Relaxed surfaces of Hf2Ge3Al (Amm2)

Miller indices refer to the conventional cell with roughly a = 3.8 Å, b = 3.8 Å, c = 14.9 Å. A slab's termination, or an adsorbate's site, needn't be the most stable one. Unless it was free, the lattice is the bulk crystal's, which may come from another functional.

A (102) slab (5 Al, 15 Ge and 10 Hf atoms), relaxed in r2SCAN with the first 14 atoms held:
30
Lattice="3.801 0 0 1.9005 8.2462 0 0 0 31.0298" pbc="T T F"
Hf 1.901 6.457 11.934
Hf 1.901 2.888 12.225
Ge 1.901 0.099 12.924
Al 3.801 5.039 13.353
Ge 3.801 2.692 14.285
Ge 1.901 7.44 14.613
Hf 1.901 4.678 15.326
Hf 1.901 1.109 15.617
Ge 3.801 6.565 16.317
Al 3.801 3.259 16.745
Ge 3.801 0.912 17.677
Ge 1.901 5.661 18.005
Hf 1.901 2.898 18.719
Hf 3.801 7.575 19.009
Ge 3.801 6.481 7.549
Ge 3.801 2.694 7.769
Hf 3.801 0.008 8.426
Hf 1.901 4.76 8.853
Ge 1.901 1.958 9.408
Al 3.801 6.838 9.979
Ge 3.801 4.459 10.865
Ge 3.801 0.954 11.208
Ge 3.801 4.775 19.688
Al 3.801 1.562 20.199
Ge 1.901 7.456 21.079
Ge 1.901 3.819 21.512
Hf 1.901 1.056 22.16
Hf 3.801 5.795 22.328
Ge 3.801 3.079 23.135
Al 1.901 7.487 23.636

A (102) slab (10 Al, 30 Ge and 20 Hf atoms), relaxed in r2SCAN with the first 32 atoms held:
60
Lattice="7.602 0 0 1.9005 8.2462 0 0 0 31.9613" pbc="T T F"
Ge 3.801 4.471 11.824
Ge 7.602 4.471 11.824
Ge 3.801 0.973 12.152
Ge 7.602 0.973 12.152
Hf 1.901 6.457 12.866
Hf 5.702 6.457 12.866
Hf 1.901 2.888 13.156
Hf 5.702 2.888 13.156
Ge 1.901 0.099 13.856
Ge 5.702 0.099 13.856
Al 3.801 5.039 14.285
Al 7.602 5.039 14.285
Ge 3.801 2.692 15.216
Ge 7.602 2.692 15.216
Ge 1.901 7.44 15.544
Ge 5.702 7.44 15.544
Hf 1.901 4.678 16.258
Hf 5.702 4.678 16.258
Hf 1.901 1.109 16.548
Hf 5.702 1.109 16.548
Ge 3.801 6.565 17.248
Ge 7.602 6.565 17.248
Al 3.801 3.259 17.677
Al 7.602 3.259 17.677
Ge 3.801 0.912 18.608
Ge 7.602 0.912 18.608
Ge 1.901 5.661 18.936
Ge 5.702 5.661 18.936
Hf 1.901 2.898 19.65
Hf 5.702 2.898 19.65
Hf 3.801 7.575 19.941
Hf 7.602 7.575 19.941
Al 5.701 1.807 7.935
Ge 7.594 6.435 8.492
Ge 3.807 6.523 8.462
Ge 3.672 2.929 8.715
Ge 7.728 2.923 8.724
Hf 3.828 0.019 9.421
Hf 7.575 0.006 9.426
Hf 1.907 4.809 9.762
Hf 5.693 4.752 9.77
Ge 1.903 1.876 10.374
Ge 5.701 1.959 10.511
Al 3.813 6.838 10.9
Al 7.592 6.836 10.928
Ge 3.804 4.78 20.584
Ge 7.599 4.772 20.598
Al 7.604 1.511 21.123
Al 3.8 1.573 21.103
Ge 5.702 7.487 21.96
Ge 1.904 7.492 22.239
Ge 5.7 3.797 22.409
Ge 1.898 3.854 22.428
Hf 1.926 1.094 23.102
Hf 5.681 1.073 23.094
Hf 3.894 5.821 23.147
Hf 7.508 5.806 23.152
Ge 3.79 3.121 24.036
Ge 7.608 3.106 24.051
Al 5.705 7.548 24.51

A (113) slab (5 Al, 15 Ge and 10 Hf atoms), relaxed in r2SCAN with the first 6 atoms held:
30
Lattice="5.3965 0 0 1.3806 8.349 0 0 0 24.8219" pbc="T T F"
Al 4.016 0.143 12.22
Hf 1.339 5.714 12.222
Ge 2.677 3.169 12.354
Ge 5.375 3.183 12.363
Hf 1.318 0.665 12.509
Ge 4.037 6.399 12.602
Al 4.062 2.979 7.243
Ge 2.646 5.716 7.611
Ge 5.417 5.768 7.588
Hf 5.296 0.062 7.713
Ge 2.654 0.818 7.701
Hf 1.301 3.273 7.888
Hf 4.039 7.031 9.844
Al 1.366 1.396 9.873
Ge 2.665 4.506 9.991
Ge 5.349 4.517 9.96
Hf 4.041 2 10.081
Ge 1.341 7.668 10.26
Hf 4.051 4.409 14.619
Al 2.666 7.248 14.578
Ge 2.711 1.834 14.743
Ge 5.381 1.816 14.738
Hf 5.359 7.634 14.91
Ge 1.329 5.124 14.972
Hf 1.366 3.113 16.814
Ge 5.429 0.488 17.098
Ge 2.653 0.555 17.113
Hf 2.805 6.316 17.104
Al 5.503 5.729 17.23
Ge 4.007 3.787 17.456

A (001) slab (2 Al, 6 Ge and 4 Hf atoms), relaxed in r2SCAN with the first 4 atoms held:
12
Lattice="3.8307 0 0 0 3.801 0 0 0 27.4599" pbc="T T F"
Ge 0 0 12.64
Ge 1.915 1.901 12.657
Hf 0 1.901 14.802
Ge 1.915 0 15.586
Hf 0 0 7.992
Ge 1.915 1.901 8.119
Al 0 1.901 10.135
Hf 1.915 0 10.506
Al 0 0 17.353
Hf 1.915 1.901 17.688
Ge 1.915 0 19.705
Ge 0 1.901 20.076

A (100) slab (8 Al, 24 Ge and 16 Hf atoms), relaxed in r2SCAN:
48
Lattice="3.801 0 0 0 14.605 0 0 0 30.3227" pbc="T T F"
Ge 1.901 1.021 7.494
Hf 0 2.942 7.528
Ge 1.901 5.129 7.51
Al 0 9.381 9.067
Ge 0 5.085 9.305
Hf 0 0.094 9.406
Ge 1.901 12.403 9.397
Al 1.901 2.523 9.491
Hf 1.901 7.204 9.486
Hf 1.901 10.307 11.176
Ge 0 12.464 11.187
Ge 1.901 0.741 11.323
Ge 0 8.118 11.3
Hf 0 2.99 11.41
Ge 1.901 5.121 11.366
Ge 0 5.122 13.226
Hf 1.901 7.303 13.234
Al 0 9.754 13.184
Ge 1.901 12.398 13.232
Al 1.901 2.372 13.279
Hf 0 14.581 13.261
Ge 0 8.067 15.126
Hf 1.901 10.304 15.132
Ge 0 12.439 15.123
Ge 1.901 0.764 15.197
Hf 0 3.001 15.191
Ge 1.901 5.136 15.199
Al 0 9.674 17.043
Hf 0 0.001 17.089
Al 1.901 2.452 17.139
Ge 0 5.095 17.091
Hf 1.901 7.278 17.062
Ge 1.901 12.424 17.096
Hf 1.901 10.292 18.913
Ge 1.901 0.816 19.023
Ge 0 8.043 19
Ge 0 12.424 18.956
Hf 0 3.005 19.146
Ge 1.901 5.162 19.135
Al 0 9.825 20.831
Hf 0 14.506 20.837
Ge 0 5.1 20.925
Hf 1.901 7.396 20.917
Ge 1.901 12.387 21.017
Al 1.901 2.078 21.255
Ge 0 8.323 22.829
Hf 1.901 10.244 22.794
Ge 0 12.431 22.813

A (111) slab (10 Al, 30 Ge and 20 Hf atoms), relaxed in r2SCAN with the first 24 atoms held:
60
Lattice="7.5457 0 0 1.9147 10.6217 0 0 0 28.2693" pbc="T T F"
Hf 6.567 0.219 11.873
Hf 7.524 5.53 11.873
Ge 7.803 2.738 12.015
Ge 8.761 8.049 12.015
Ge 4.491 1.975 12.81
Ge 4.953 4.633 12.807
Ge 5.448 7.286 12.81
Ge 5.91 9.944 12.807
Al 1.85 3.832 13.641
Al 2.808 9.143 13.641
Hf 1.949 1.073 13.749
Hf 2.906 6.384 13.749
Hf 6.567 2.982 14.526
Hf 7.524 8.293 14.526
Ge 6.846 0.19 14.668
Ge 7.803 5.501 14.668
Ge 3.996 2.085 15.46
Ge 4.491 4.738 15.463
Ge 4.953 7.396 15.46
Ge 5.448 10.049 15.463
Al 0.893 1.284 16.294
Al 1.85 6.595 16.294
Hf 1.949 3.836 16.402
Hf 2.906 9.147 16.402
Ge 6.593 9.779 7.606
Ge 6.361 7.05 7.659
Al 2.472 3.664 7.88
Al 4.112 8.809 8.215
Hf 3.91 6.069 8.499
Hf 2.905 0.981 8.559
Ge 2.294 10.572 9.122
Ge 1.201 5.335 9.168
Hf 8.459 8.138 9.245
Hf 7.652 2.792 9.387
Ge 5.026 1.928 9.978
Ge 5.495 4.539 10.08
Ge 5.902 7.201 10.162
Ge 6.404 9.877 10.17
Al 1.794 1.026 11.016
Hf 2.903 3.599 11.035
Al 2.74 6.363 10.958
Hf 3.846 8.93 11.107
Hf 5.656 0.401 17.19
Hf 6.589 5.718 17.183
Ge 7.907 8.289 17.313
Ge 6.956 2.966 17.379
Ge 3.515 2.149 18.043
Ge 4.965 10.139 18.029
Ge 3.903 4.828 18.241
Ge 4.404 7.463 18.241
Hf 1.793 6.532 18.968
Hf 0.988 1.188 19.084
Al 0.968 3.919 19.397
Al 1.91 9.26 19.496
Hf 5.59 3.134 19.661
Hf 6.637 8.432 19.651
Ge 5.861 0.441 20.032
Ge 6.933 5.673 20.102
Ge 3.018 2.319 20.537
Ge 4.459 10.039 20.507

A (115) slab (6 Al, 18 Ge and 12 Hf atoms), relaxed in r2SCAN with the first 15 atoms held:
36
Lattice="5.3965 0 0 -1.2967 9.9411 0 0 0 26.4274" pbc="T T F"
Ge 0 3.76 10.988
Ge 2.698 3.772 10.999
Hf 4.058 6.263 11.464
Ge 1.36 6.838 11.995
Al 2.719 8.963 12.121
Hf 0.021 9.401 12.526
Ge -0.021 1.941 12.981
Ge 2.677 1.929 12.97
Hf 1.339 4.432 13.446
Ge 4.037 5.008 13.977
Al 0 7.132 14.103
Hf 2.698 7.57 14.508
Ge 2.656 0.111 14.963
Ge 5.355 0.098 14.952
Hf 4.016 2.602 15.428
Hf 5.16 0.52 7.876
Ge 2.506 0.563 7.884
Al 4.082 3.237 8.086
Hf 1.337 3.07 8.672
Ge 2.668 5.529 8.943
Ge -0.002 5.584 8.912
Hf 1.302 8.08 9.547
Ge 3.997 8.645 9.909
Al 1.321 0.808 10.204
Hf 3.989 1.334 10.497
Ge 1.313 3.195 15.944
Al 2.715 5.309 16.13
Hf 0.026 5.659 16.487
Ge 1.288 8.188 16.869
Ge 4.016 8.23 17.118
Hf 1.278 0.796 17.274
Ge 3.863 1.187 18.013
Al -0.058 3.079 18.193
Hf 2.622 3.791 18.4
Ge 3.672 6.28 18.685
Ge 0.414 5.239 19.328

A (104) slab (5 Al, 15 Ge and 10 Hf atoms), relaxed in r2SCAN with the first 12 atoms held:
30
Lattice="3.801 0 0 1.9005 10.5841 0 0 0 28.0847" pbc="T T F"
Hf 1.901 2.951 11.766
Ge 1.901 5.797 11.976
Al 3.801 1.153 12.656
Ge 1.901 9.215 12.786
Ge 3.801 4.422 13.309
Hf 3.801 7.288 13.541
Hf 1.901 0.178 14.409
Ge 1.901 3.024 14.619
Al 1.901 8.964 15.299
Ge 1.901 6.442 15.429
Ge 3.801 1.649 15.952
Hf 3.801 4.516 16.184
Ge 3.801 4.366 7.642
Ge 3.798 10.275 8.181
Hf 1.901 2.48 8.477
Hf 1.9 5.83 9.008
Ge 1.898 8.659 8.962
Ge 3.801 1.419 10.119
Al 3.801 4.045 10.13
Ge 3.801 7.225 10.628
Hf 3.801 10.055 10.941
Hf 3.801 7.988 16.988
Ge 1.901 0.179 17.279
Ge 1.9 3.699 18.065
Al 1.9 6.266 18.111
Hf 3.801 1.715 18.738
Ge 1.901 9.424 18.806
Hf 3.801 4.981 19.709
Ge 3.802 7.671 19.729
Al 1.9 2.987 20.535
